Relaxed crystal structures

CdZn2Se3 (Imm2), relaxed in r2SCAN+rVV10:
{"group": "Imm2", "cell": {"a": 4.073, "b": 12.282, "c": 5.815}, "sites": [["Cd", "2a", 0, 0, 0], ["Zn", "4d", 0, 0.3306, 0.0039], ["Se", "2b", 0, 0.5, 0.7847], ["Se", "4d", 0, 0.1759, 0.7396]]}

HgCd2Se3 (Imm2), relaxed in r2SCAN+rVV10:
{"group": "Imm2", "cell": {"a": 4.329, "b": 12.969, "c": 6.11}, "sites": [["Hg", "2a", 0, 0, 0], ["Cd", "4d", 0, 0.3331, 0.0012], ["Se", "2b", 0, 0.5, 0.7535], ["Se", "4d", 0, 0.1678, 0.7486]]}
